Relaxed structures: F-43m InP(110) on I4/mcm SrS2(001)

3 cells of InP(110) on 2 of SrS2(001), with [001] along [010]; the film is strained by +3.7% and −2.2% in the plane and −1.0% along its normal. The learned potential PET-MAD placed the film on the substrate, for up to three pairs of terminations. DFT then relaxed up to 6 Å on each side of the interface, with the rest of the substrate held and the rest of the film rigid, and the same atoms of each slab alone.

The interface (33 In, 33 P, 40 S and 20 Sr atoms), relaxed in r2SCAN+rVV10:
126
Lattice="6.1029 0 0 0 12.2057 0 0 0 56" pbc="T T F"
S 2.316 0.745 7.45
S 3.786 5.364 7.449
S 2.316 6.848 7.45
S 3.786 11.467 7.449
Sr 3.056 3.053 9.073
Sr 0.003 6.098 9.065
Sr 3.056 9.156 9.073
Sr 0.003 12.201 9.065
S 0.743 2.308 10.92
S 5.358 3.8 10.927
S 0.743 8.41 10.92
S 5.358 9.903 10.927
S 3.799 0.743 11.025
S 2.304 5.358 11.026
S 3.799 6.846 11.025
S 2.304 11.46 11.026
Sr 0 0 12.894
Sr 3.051 3.051 12.894
Sr 0 6.103 12.894
Sr 3.051 9.154 12.894
S 2.308 0.743 14.803
S 5.359 2.308 14.803
S 0.743 3.795 14.803
S 3.795 5.359 14.803
S 2.308 6.846 14.803
S 5.359 8.411 14.803
S 0.743 9.898 14.803
S 3.795 11.462 14.803
Sr 0 0 16.712
Sr 3.051 3.051 16.712
Sr 0 6.103 16.712
Sr 3.051 9.154 16.712
S 3.795 0.743 18.62
S 0.743 2.308 18.62
S 5.359 3.795 18.62
S 2.308 5.359 18.62
S 3.795 6.846 18.62
S 0.743 8.411 18.62
S 5.359 9.898 18.62
S 2.308 11.462 18.62
Sr 0 0 20.529
Sr 3.051 3.051 20.529
Sr 0 6.103 20.529
Sr 3.051 9.154 20.529
S 3.802 5.355 22.336
S 2.303 6.837 22.301
S 0.741 3.805 22.44
S 5.352 8.403 22.418
S 0.755 9.888 22.445
S 3.807 11.464 22.417
S 2.301 0.752 22.512
S 5.359 2.298 22.591
Sr 3.021 3.244 24.383
Sr 0.017 6.136 24.362
Sr 3.039 9.009 24.389
Sr 0.014 11.982 24.568
S 3.112 6.109 25.512
S 0.062 8.817 25.736
S 0.038 3.524 25.846
S 3.116 11.617 25.773
P 0.286 0.211 27.722
In 2.162 6.332 27.71
P 0.804 8.533 27.692
P 0.648 4.196 27.752
In 2.179 10.743 27.86
In 1.797 2.027 28.362
In 5.115 4.33 29.744
In 5.226 8.406 29.671
P 3.641 6.383 29.779
In 5.181 0.174 29.907
P 3.651 10.389 29.888
P 3.688 2.24 29.952
P 0.564 4.339 31.827
P 0.561 8.364 31.829
P 0.626 0.233 31.927
In 2.141 6.362 31.867
In 2.119 10.372 31.908
In 2.091 2.309 31.952
In 5.189 0.242 33.943
P 3.652 2.277 33.942
In 5.189 4.311 33.943
P 3.652 6.346 33.942
In 5.189 8.379 33.943
P 3.652 10.414 33.942
P 0.601 0.243 36.002
In 2.138 2.276 36.003
P 0.601 4.311 36.002
In 2.138 6.345 36.003
P 0.601 8.38 36.002
In 2.138 10.414 36.003
In 5.189 0.242 38.063
P 3.652 2.277 38.062
In 5.189 4.311 38.063
P 3.652 6.346 38.062
In 5.189 8.379 38.063
P 3.652 10.414 38.062
P 0.601 0.243 40.123
In 2.138 2.276 40.123
P 0.601 4.311 40.123
In 2.138 6.345 40.123
P 0.601 8.38 40.123
In 2.138 10.414 40.123
In 5.189 0.242 42.183
P 3.652 2.277 42.183
In 5.189 4.311 42.183
P 3.652 6.346 42.183
In 5.189 8.379 42.183
P 3.652 10.414 42.183
In 2.118 2.281 44.204
In 2.118 6.349 44.204
In 2.118 10.418 44.204
P 0.572 0.246 44.266
P 0.572 4.314 44.266
P 0.572 8.383 44.266
P 3.648 2.28 46.28
P 3.648 6.349 46.28
P 3.648 10.417 46.28
In 5.176 0.246 46.38
In 5.176 4.315 46.38
In 5.176 8.383 46.38
In 1.719 2.282 47.887
In 1.719 6.35 47.887
In 1.719 10.419 47.887
P 0.447 0.246 48.56
P 0.447 4.315 48.56
P 0.447 8.384 48.56

The strained slab of F-43m InP(110) alone (33 In and 33 P atoms), relaxed in r2SCAN+rVV10:
66
Lattice="6.1029 0 0 0 12.2057 0 0 0 34.56" pbc="T T F"
P 0.429 0.238 6.769
P 0.428 4.307 6.768
P 0.428 8.375 6.769
In 1.707 2.273 7.449
In 1.707 6.341 7.449
In 1.707 10.409 7.449
In 5.18 0.237 8.948
In 5.18 4.306 8.948
In 5.18 8.374 8.948
P 3.644 2.271 9.059
P 3.644 6.34 9.059
P 3.644 10.409 9.059
P 0.564 0.237 11.076
In 2.111 2.272 11.13
P 0.563 4.306 11.076
In 2.111 6.34 11.13
P 0.564 8.374 11.076
In 2.111 10.409 11.13
In 5.182 0.235 13.16
P 3.645 2.27 13.16
In 5.182 4.303 13.16
P 3.645 6.338 13.16
In 5.182 8.372 13.16
P 3.645 10.407 13.16
P 0.594 0.236 15.22
In 2.131 2.269 15.22
P 0.594 4.304 15.22
In 2.131 6.338 15.22
P 0.594 8.373 15.22
In 2.131 10.406 15.22
In 5.182 0.235 17.281
P 3.645 2.27 17.28
In 5.182 4.303 17.281
P 3.645 6.338 17.28
In 5.182 8.372 17.281
P 3.645 10.407 17.28
P 0.594 0.236 19.34
In 2.131 2.269 19.341
P 0.594 4.304 19.34
In 2.131 6.338 19.341
P 0.594 8.373 19.34
In 2.131 10.406 19.341
In 5.182 0.235 21.401
P 3.645 2.27 21.401
In 5.182 4.303 21.401
P 3.645 6.338 21.401
In 5.182 8.372 21.401
P 3.645 10.407 21.401
In 2.11 2.273 23.422
In 2.11 6.342 23.422
In 2.11 10.411 23.422
P 0.564 0.239 23.483
P 0.564 4.307 23.483
P 0.564 8.376 23.483
P 3.641 2.273 25.498
P 3.641 6.341 25.498
P 3.641 10.41 25.498
In 5.169 0.239 25.598
In 5.169 4.307 25.598
In 5.169 8.376 25.598
In 1.712 2.275 27.105
In 1.712 6.343 27.105
In 1.712 10.412 27.105
P 0.439 0.239 27.778
P 0.439 4.308 27.778
P 0.439 8.376 27.778
